Relaxed surfaces of ScHfAgS2Se2 (P4122)

Miller indices refer to the conventional cell with roughly a = 7.8 Å, c = 11.0 Å. A slab's termination, or an adsorbate's site, needn't be the most stable one. Unless it was free, the lattice is the bulk crystal's, which may come from another functional.

A (110) slab with CO added as an adsorbate (Ag8CHf8OS16Sc8Se16), relaxed in r2SCAN with the first 29 atoms held:
58
Lattice="10.9246 0 0 0 10.9769 0 0 0 25.9246" pbc="T T F"
Se 1.53 8.174 7.349
Se 9.576 0.238 7.396
S 6.991 2.486 7.449
Se 1.074 3.067 7.395
Ag 2.781 1.342 7.494
S 3.795 5.605 7.49
Se 9.609 5.438 7.666
S 4.408 10.665 7.736
S 6.753 8.334 7.831
Hf 9.347 2.762 7.945
Sc 4.134 8.038 7.858
Sc 7.021 10.97 7.863
Hf 1.387 5.695 7.951
Ag 5.467 4.105 8.523
Ag 10.911 9.562 8.971
Hf 4.019 0.025 10.254
Sc 1.384 2.688 10.308
S 9.71 2.929 10.325
S 1.201 5.325 10.329
Hf 6.941 8.179 10.261
S 1.513 0.105 10.425
Se 4.062 2.665 10.361
Se 6.845 5.531 10.447
Sc 9.532 5.557 10.374
Se 4.226 8.321 10.431
Se 6.746 10.85 10.437
S 9.449 8.141 10.541
Ag 8.419 1.382 11.715
Ag 2.505 6.87 11.71
S 1.464 2.659 12.884
Se 4.065 0.048 12.976
Se 6.691 2.833 12.994
Se 4.178 5.362 12.984
S 9.409 5.604 12.996
Sc 1.35 0.072 13.06
Se 6.859 8.158 13.068
Sc 9.544 8.219 13.127
S 1.223 8.421 13.093
S 9.719 10.817 13.122
Hf 3.97 2.69 13.153
Hf 6.91 5.522 13.161
Ag 0.056 4.141 14.44
Ag 5.455 9.621 14.875
Hf 1.592 8.259 15.47
Hf 9.495 0.255 15.569
Sc 6.745 2.581 15.559
S 4.152 2.851 15.591
Sc 3.906 5.489 15.555
S 6.509 5.181 15.689
Se 1.341 10.926 15.764
Ag 8.193 6.767 15.941
S 7.094 0.145 15.991
Se 9.372 2.757 16.041
S 3.948 7.981 15.966
Se 9.863 8.525 15.981
Se 1.363 5.738 16.072
C 9.842 0.184 17.876
O 10.016 0.169 18.99

A (110) slab with CO added as an adsorbate (Ag8CHf8OS16Sc8Se16), relaxed in r2SCAN with the first 29 atoms held:
58
Lattice="10.9246 0 0 0 10.9769 0 0 0 25.9246" pbc="T T F"
Se 1.53 8.174 7.349
Se 9.576 0.238 7.396
S 6.991 2.486 7.449
Se 1.074 3.067 7.395
Ag 2.781 1.342 7.494
S 3.795 5.605 7.49
Se 9.609 5.438 7.666
S 4.408 10.665 7.736
S 6.753 8.334 7.831
Hf 9.347 2.762 7.945
Sc 4.134 8.038 7.858
Sc 7.021 10.97 7.863
Hf 1.387 5.695 7.951
Ag 5.467 4.105 8.523
Ag 10.911 9.562 8.971
Hf 4.019 0.025 10.254
Sc 1.384 2.688 10.308
S 9.71 2.929 10.325
S 1.201 5.325 10.329
Hf 6.941 8.179 10.261
S 1.513 0.105 10.425
Se 4.062 2.665 10.361
Se 6.845 5.531 10.447
Sc 9.532 5.557 10.374
Se 4.226 8.321 10.431
Se 6.746 10.85 10.437
S 9.449 8.141 10.541
Ag 8.419 1.382 11.715
Ag 2.505 6.87 11.71
S 1.487 2.645 12.887
Se 4.069 0.052 12.985
Se 6.707 2.837 13.005
Se 4.18 5.371 13.016
S 9.425 5.572 12.981
Sc 1.389 0.066 13.053
Se 6.856 8.152 13.071
Sc 9.518 8.165 13.117
S 1.206 8.41 13.111
S 9.708 10.808 13.107
Hf 4.003 2.713 13.188
Hf 6.885 5.526 13.193
Ag 0.106 3.989 14.506
Ag 5.433 9.598 14.911
Hf 9.485 0.102 15.488
Hf 1.477 8.29 15.495
Sc 6.795 2.619 15.579
S 4.189 2.859 15.617
Sc 3.962 5.527 15.642
S 6.654 5.275 15.685
Ag 9.169 5.783 15.707
Se 1.266 10.924 15.788
Se 9.697 8.402 15.913
S 7.079 0.161 15.951
S 3.854 8.02 15.986
Se 9.418 2.629 16.107
Se 1.34 5.725 16.124
C 3.931 5.394 18.04
O 3.834 5.392 19.161
